Relaxed crystal structures

SrMn2O(PO4)2 (C2), relaxed in r2SCAN+U:
{"group": "C2", "cell": {"a": 8.798, "b": 4.912, "c": 8.181, "beta": 95.3}, "sites": [["Sr", "2a", 0, 0, 0], ["Mn", "4c", 0.1481, 0.4912, 0.6264], ["P", "4c", 0.1677, 0.4733, 0.2472], ["O", "2b", 0, 0.6661, 0.5], ["O", "4c", 0.0048, 0.4111, 0.7962], ["O", "4c", 0.2175, 0.3469, 0.4191], ["O", "4c", 0.19, 0.7842, 0.2447], ["O", "4c", 0.2397, 0.8249, 0.8718]]}

BaMn2O(AsO4)2 (C2), relaxed in r2SCAN+U:
{"group": "C2", "cell": {"a": 8.922, "b": 5.101, "c": 8.975, "beta": 93.79}, "sites": [["Ba", "2a", 0, 0, 0], ["Mn", "4c", 0.1568, 0.4393, 0.6079], ["As", "4c", 0.1562, 0.4624, 0.2573], ["O", "2b", 0, 0.5833, 0.5], ["O", "4c", 0.0296, 0.3821, 0.7722], ["O", "4c", 0.2353, 0.3175, 0.417], ["O", "4c", 0.1755, 0.7933, 0.2675], ["O", "4c", 0.2629, 0.8363, 0.8875]]}

RaMn2O(PO4)2 (C2), relaxed in r2SCAN+U:
{"group": "C2", "cell": {"a": 8.991, "b": 4.952, "c": 8.677, "beta": 94.64}, "sites": [["Ra", "2a", 0, 0, 0], ["Mn", "4c", 0.1451, 0.5016, 0.6143], ["P", "4c", 0.1646, 0.488, 0.2595], ["O", "2b", 0, 0.6818, 0.5], ["O", "4c", 0.0071, 0.4557, 0.7782], ["O", "4c", 0.2115, 0.3486, 0.4181], ["O", "4c", 0.2034, 0.7906, 0.2637], ["O", "4c", 0.2582, 0.8392, 0.8635]]}

RaMn2O(AsO4)2 (C2), relaxed in r2SCAN+U:
{"group": "C2", "cell": {"a": 8.995, "b": 5.094, "c": 9.162, "beta": 94.01}, "sites": [["Ra", "2a", 0, 0, 0], ["Mn", "4c", 0.1566, 0.4511, 0.6048], ["As", "4c", 0.1531, 0.4758, 0.262], ["O", "2b", 0, 0.5962, 0.5], ["O", "4c", 0.0322, 0.4011, 0.767], ["O", "4c", 0.2327, 0.3274, 0.4172], ["O", "4c", 0.1761, 0.8062, 0.2742], ["O", "4c", 0.2703, 0.8551, 0.8832]]}

BaGa2O(PO4)2 (C2), relaxed in r2SCAN+U:
{"group": "C2", "cell": {"a": 8.845, "b": 4.827, "c": 8.665, "beta": 94.29}, "sites": [["Ba", "2a", 0, 0, 0], ["Ga", "4c", 0.1525, 0.5085, 0.6152], ["P", "4c", 0.1623, 0.4796, 0.2542], ["O", "2b", 0, 0.6667, 0.5], ["O", "4c", 0.0111, 0.4483, 0.7838], ["O", "4c", 0.2128, 0.3219, 0.4089], ["O", "4c", 0.2036, 0.7892, 0.2691], ["O", "4c", 0.2587, 0.8409, 0.8737]]}

BaGa2O(AsO4)2 (C2), relaxed in r2SCAN+U:
{"group": "C2", "cell": {"a": 8.888, "b": 4.997, "c": 9.037, "beta": 92.83}, "sites": [["Ba", "2a", 0, 0, 0], ["Ga", "4c", 0.1637, 0.4623, 0.6113], ["As", "4c", 0.1514, 0.4612, 0.2605], ["O", "2b", 0, 0.5594, 0.5], ["O", "4c", 0.0343, 0.3886, 0.7757], ["O", "4c", 0.2369, 0.3021, 0.4134], ["O", "4c", 0.1755, 0.7975, 0.2773], ["O", "4c", 0.2649, 0.8417, 0.8858]]}
